Relaxed surfaces of Y4O6F (C2/m)

Miller indices refer to the conventional cell with roughly a = 6.5 Å, b = 3.7 Å, c = 24.3 Å, beta = 96.9°. A slab's termination, or an adsorbate's site, needn't be the most stable one. Unless it was free, the lattice is the bulk crystal's, which may come from another functional.

A (001) slab (2 F, 12 O and 8 Y atoms), relaxed in r2SCAN:
22
Lattice="3.7217 0 0 1.8432 3.2332 0 0 0 38.059" pbc="T T F"
F 3.313 1.925 7.642
Y 5.164 3 8.741
O 1.458 0.847 9.33
O 5.16 2.998 11.019
Y 1.456 0.846 11.602
O 3.299 1.917 13.028
Y 5.14 2.987 14.455
O 1.437 0.835 15.025
O 5.139 2.986 16.771
Y 1.431 0.831 17.333
O 3.44 1.999 18.608
O 2.39 1.389 19.451
Y 4.4 2.556 20.726
O 0.692 0.402 21.288
O 4.393 2.552 23.034
Y 0.69 0.401 23.604
O 2.531 1.471 25.031
Y 4.375 2.542 26.457
O 0.67 0.39 27.04
O 4.373 2.541 28.729
Y 0.667 0.387 29.318
F 2.518 1.463 30.417

A (11-3) slab (8 F, 48 O and 32 Y atoms), relaxed in r2SCAN with the first 31 atoms held:
88
Lattice="3.7217 0 0 -0.8417 25.4778 0 0 0 27.9319" pbc="T T F"
Y 3.363 0.848 12.103
Y 1.497 3.919 12.202
O -0.442 20.374 12.297
O 1.562 24.141 12.253
O 1.459 9.477 12.582
F -0.412 12.7 12.628
O 1.437 16.242 12.564
O 3.339 5.613 12.759
O 1.499 1.726 12.945
Y 1.46 7.306 13.317
Y 1.441 14.067 13.302
Y 3.317 10.375 13.419
Y -0.424 17.136 13.403
O -0.462 22.717 13.776
O 1.419 18.829 13.961
F 1.449 11.742 14.093
O -0.422 14.965 14.138
O 3.321 8.2 14.156
O 1.479 4.068 14.423
O 3.196 0.302 14.468
Y -0.46 20.523 14.518
Y 1.395 23.595 14.618
Y 1.485 1.883 15.166
Y 3.34 4.955 15.265
O -0.316 25.176 15.316
O 1.401 21.41 15.36
O 3.302 10.513 15.645
O -0.441 17.278 15.627
F 1.431 13.736 15.691
O 1.461 6.649 15.822
O 3.342 2.761 16.008
O -0.355 20.6 7.798
O 2.412 23.768 8.078
O 1.597 1.966 8.349
Y 1.512 21.615 8.502
Y -0.373 18.638 8.659
Y 0.759 25.333 9.023
O -0.357 23.196 9.087
Y 3.476 2.839 9.182
F 1.454 12.003 9.203
O 1.49 19.281 9.312
O 3.328 8.325 9.546
O -0.411 15.235 9.474
O 3.449 0.629 9.872
O 1.405 4.68 9.861
Y -0.41 13.023 10.201
Y 1.466 9.214 10.328
Y 3.335 6.256 10.381
Y 1.448 15.985 10.417
O 1.417 21.683 10.674
F 3.319 10.776 10.842
O -0.375 17.851 10.84
O 1.468 7.167 11.142
O 1.45 13.894 11.072
O 3.349 2.991 11.336
O 0.55 24.734 11.337
Y 1.417 19.49 11.604
Y -0.443 22.592 11.591
Y 3.303 8.352 16.422
Y 1.438 11.443 16.492
Y -0.437 15.114 16.46
Y 1.418 18.201 16.502
O 1.355 23.967 16.746
O -0.449 19.772 16.932
O 1.444 9.281 17.214
F 3.29 12.783 17.198
O 1.423 15.914 17.265
O 3.285 5.09 17.399
O 1.366 1.412 17.577
Y 1.362 21.719 17.72
Y -0.524 24.737 17.658
Y 1.425 5.976 18.22
Y 3.262 2.994 18.278
O -0.497 22.708 18.321
O 2.31 0.781 18.553
O 1.401 18.138 18.605
O 3.327 7.57 18.669
O 1.42 11.581 18.683
F -0.443 14.687 18.929
O 1.404 3.947 19.046
Y 1.414 9.451 19.403
Y -0.463 19.21 19.395
O 1.392 20.49 19.524
Y 3.281 12.422 19.606
Y 1.408 16.216 19.572
O 3.279 10.28 20.229
O -0.455 17.114 20.315
F 1.419 13.481 20.575

A (11-1) slab (8 F, 48 O and 32 Y atoms), relaxed in r2SCAN with the first 32 atoms held:
88
Lattice="3.7217 0 0 -0.8065 24.195 0 0 0 27.8706" pbc="T T F"
F 1.431 13.086 11.735
Y 1.439 10.636 11.912
O 1.443 8.345 12.075
O -0.462 22.259 12.157
Y 1.462 4.925 12.326
Y -0.46 19.949 12.32
O 1.463 2.615 12.489
O -0.441 16.529 12.571
Y -0.437 14.238 12.734
F 3.292 11.788 12.91
Y 1.395 22.895 13.193
O 3.304 6.423 13.294
O 1.401 20.593 13.358
O 3.161 0.852 13.601
Y 1.42 17.181 13.609
O 1.421 14.894 13.77
O 1.424 10.206 14.1
O 0.49 0.053 14.269
Y 1.425 7.92 14.262
O 1.444 4.507 14.512
O -0.459 18.677 14.577
Y 1.45 2.205 14.677
F 3.274 13.312 14.96
Y 3.282 10.863 15.137
O 3.286 8.572 15.3
O 1.381 22.485 15.382
Y 1.383 20.175 15.545
Y 3.305 5.151 15.551
O 3.307 2.841 15.714
O 1.402 16.755 15.796
Y 1.406 14.464 15.959
F 1.414 12.015 16.135
O 1.46 9.619 7.733
O 1.581 5.205 7.869
O 3.677 0.076 8.016
Y 1.475 7.401 8.132
Y 1.843 1.155 8.247
F -0.417 12.815 8.304
Y 3.318 10.393 8.644
O -0.512 18.501 8.762
O 3.328 7.911 8.93
O 1.289 21.885 8.908
O 3.45 2.571 9.081
Y 3.43 4.729 9.099
Y 1.34 19.675 9.258
O 1.409 16.074 9.359
Y 1.42 13.924 9.519
F 1.446 11.553 9.671
Y -0.589 22.659 9.735
O -0.53 20.447 10.23
O 1.421 6.255 10.323
Y -0.45 16.828 10.282
O 1.398 0.62 10.355
O -0.439 14.488 10.54
O 3.302 9.958 10.829
O 1.649 24.066 11.052
Y 3.307 7.648 11.173
O 3.318 4.266 11.262
Y 3.363 2.013 11.407
O 1.359 18.508 11.371
O 1.486 6.592 16.499
Y -0.518 23.087 16.464
O -0.474 20.835 16.609
Y -0.462 17.453 16.698
O 1.195 1.034 16.818
O -0.458 15.142 17.041
O 3.284 10.612 17.33
O 2.253 0.285 17.516
O 1.424 18.845 17.548
O 3.374 4.654 17.64
Y 3.295 8.272 17.589
Y 3.434 2.442 18.136
F 1.398 13.547 18.2
Y 1.425 11.176 18.352
O 1.435 9.026 18.512
Y 1.505 5.425 18.613
Y -0.585 20.371 18.772
O -0.605 22.529 18.79
O -0.483 17.19 18.94
O 1.556 3.216 18.963
O 3.357 6.599 19.109
Y -0.473 14.707 19.227
F 3.262 12.285 19.567
Y 1.002 23.946 19.624
Y 1.37 17.699 19.738
O -0.026 0.829 19.855
O 1.264 19.895 20.002
O 1.384 15.481 20.138

A (201) slab (8 F, 48 O and 32 Y atoms), relaxed in r2SCAN with the first 33 atoms held:
88
Lattice="3.7392 0 0 1.8696 24.9399 0 0 0 28.3899" pbc="T T F"
Y 1.87 23.108 12.091
O 1.87 5.265 12.233
O 3.739 9.161 12.345
Y 1.87 1.223 12.403
O 1.87 13.032 12.462
F 3.739 16.244 12.739
O 3.739 2.681 12.946
O 1.87 19.783 12.933
Y 1.87 10.814 13.037
O 3.739 23.928 12.978
Y 3.739 13.865 13.349
Y 1.87 17.56 13.507
Y 3.739 20.611 13.819
O 3.739 3.804 13.91
O 1.87 7.497 13.878
O 3.739 11.642 13.923
F 1.87 15.181 14.117
O 3.739 18.392 14.394
Y 1.87 5.262 14.453
O 1.87 22.264 14.512
O 1.87 1.22 14.623
Y 3.739 8.317 14.766
Y 3.739 23.918 15.205
O 3.739 6.076 15.347
Y 3.739 2.034 15.517
O 1.87 9.972 15.459
O 3.739 13.843 15.576
F 1.87 17.055 15.853
O 3.739 20.594 16.047
O 1.87 3.492 16.061
O 1.87 24.738 16.092
Y 3.739 11.625 16.152
Y 1.87 14.676 16.463
O 3.739 2.285 7.681
O 1.87 5.834 7.692
Y 1.87 3.628 8.172
Y 3.739 6.607 8.582
O 3.739 24.256 8.849
O 1.87 21.191 8.93
Y 3.739 22.124 9.048
Y 3.739 0.656 9.084
O 3.739 4.475 9.192
O 3.739 12.102 9.349
O 1.87 8.466 9.44
F 1.87 15.515 9.392
O 1.87 1.893 9.846
O 3.739 18.791 9.848
Y 3.739 9.977 10.031
Y 1.87 12.946 10.175
Y 3.739 16.63 10.408
Y 1.87 19.589 10.6
O 1.87 2.987 10.826
O 3.739 6.679 10.78
O 1.87 10.838 10.874
F 3.739 14.364 10.941
O 1.87 17.432 11.303
O 3.739 21.747 11.256
O 3.739 0.289 11.395
Y 3.739 4.474 11.357
Y 1.87 7.508 11.651
Y 3.739 18.358 16.667
O 3.739 8.328 16.929
Y 1.87 21.442 16.908
O 1.87 4.619 16.97
O 1.87 12.494 17.038
F 3.739 15.982 17.271
O 1.87 19.141 17.566
O 3.739 22.97 17.577
O 3.739 2.113 17.669
Y 3.739 6.108 17.711
Y 1.87 9.131 17.762
O 1.87 7.037 18.434
O 3.739 10.715 18.381
Y 1.87 24.844 18.409
Y 1.87 2.974 18.674
O 1.87 14.699 18.68
O 3.739 4.25 19.11
F 3.739 17.773 19.062
O 1.87 21.23 19.056
O 1.87 0.801 19.16
Y 1.87 12.492 19.22
Y 3.739 15.451 19.602
Y 1.87 19.134 19.857
Y 3.739 22.153 19.894
O 3.739 13.293 20.1
O 1.87 23.41 20.16
F 1.87 16.626 20.603
O 3.739 20.019 20.636

A (11-2) slab (8 F, 48 O and 32 Y atoms), relaxed in r2SCAN with the first 36 atoms held:
88
Lattice="3.7217 0 0 1.0367 24.6334 0 0 0 27.7049" pbc="T T F"
Y 1.46 7.445 11.615
F 3.309 12.883 11.601
Y 3.273 22.799 11.762
O 3.196 0.352 11.885
O 1.437 16.406 11.979
Y 3.317 10.478 12.097
O 3.279 20.538 12.227
O 1.479 4.095 12.31
Y 1.441 14.156 12.44
O 3.321 8.228 12.558
O 1.562 24.281 12.652
Y 1.485 1.834 12.775
F 1.449 11.75 12.936
Y 3.298 17.188 12.922
Y 3.34 4.87 13.255
O 3.3 14.943 13.382
O 3.342 2.601 13.719
O 1.419 18.798 13.686
O 1.461 6.482 14.018
O 3.26 22.679 13.986
O 3.302 10.337 14.323
Y 3.261 20.41 14.45
Y 3.304 8.092 14.782
F 1.431 13.53 14.769
Y 1.395 23.446 14.93
O 1.318 0.999 15.053
O 3.281 17.052 15.147
Y 1.439 11.124 15.265
O 1.401 21.185 15.395
O 3.322 4.742 15.477
Y 3.284 14.802 15.608
O 1.443 8.874 15.726
O 2.369 0.295 15.82
Y 3.328 2.481 15.942
F 3.292 12.397 16.104
Y 1.42 17.835 16.09
O 3.364 21.1 7.819
O 3.339 8.94 7.925
F 1.458 12.936 7.979
O 1.491 5.494 8.311
Y 3.33 18.968 8.335
O 3.326 16.683 8.55
O 2.4 24.243 8.462
Y 3.347 6.696 8.627
Y 1.519 22.12 8.571
Y 1.476 9.67 8.776
O 3.376 3.17 9.226
Y 3.318 13.474 9.205
O 1.47 19.312 9.178
F 3.321 11.347 9.418
O 3.367 23.545 9.371
O 1.482 7.743 9.544
Y 3.407 1.108 9.626
Y 1.517 4.09 9.946
Y 1.463 16.703 9.854
O 1.457 14.422 10.106
O 1.526 1.692 10.588
O 1.413 21.941 10.734
O 3.314 18.175 10.806
O 3.334 5.916 10.937
O 1.457 9.893 11.084
Y 1.418 19.718 11.451
Y 1.462 5.562 16.254
O 1.423 15.387 16.621
O 3.267 19.364 16.768
O 3.288 7.105 16.899
O 1.467 3.339 16.971
O 1.354 23.588 17.116
O 1.423 10.859 17.599
Y 1.363 21.19 17.759
Y 1.417 8.577 17.851
Y 3.195 24.172 18.079
O 1.398 17.537 18.161
O 3.234 1.735 18.334
F 3.28 13.933 18.287
O 1.41 5.968 18.526
Y 3.284 11.806 18.499
O 3.225 22.11 18.479
Y 1.404 15.61 18.929
Y 1.361 3.16 19.134
Y 3.254 18.584 19.078
O 0.48 1.037 19.243
O 3.275 8.597 19.155
Y 3.271 6.312 19.369
O 1.389 19.786 19.394
F 1.422 12.344 19.726
O 3.262 16.34 19.78
O 3.238 4.18 19.886
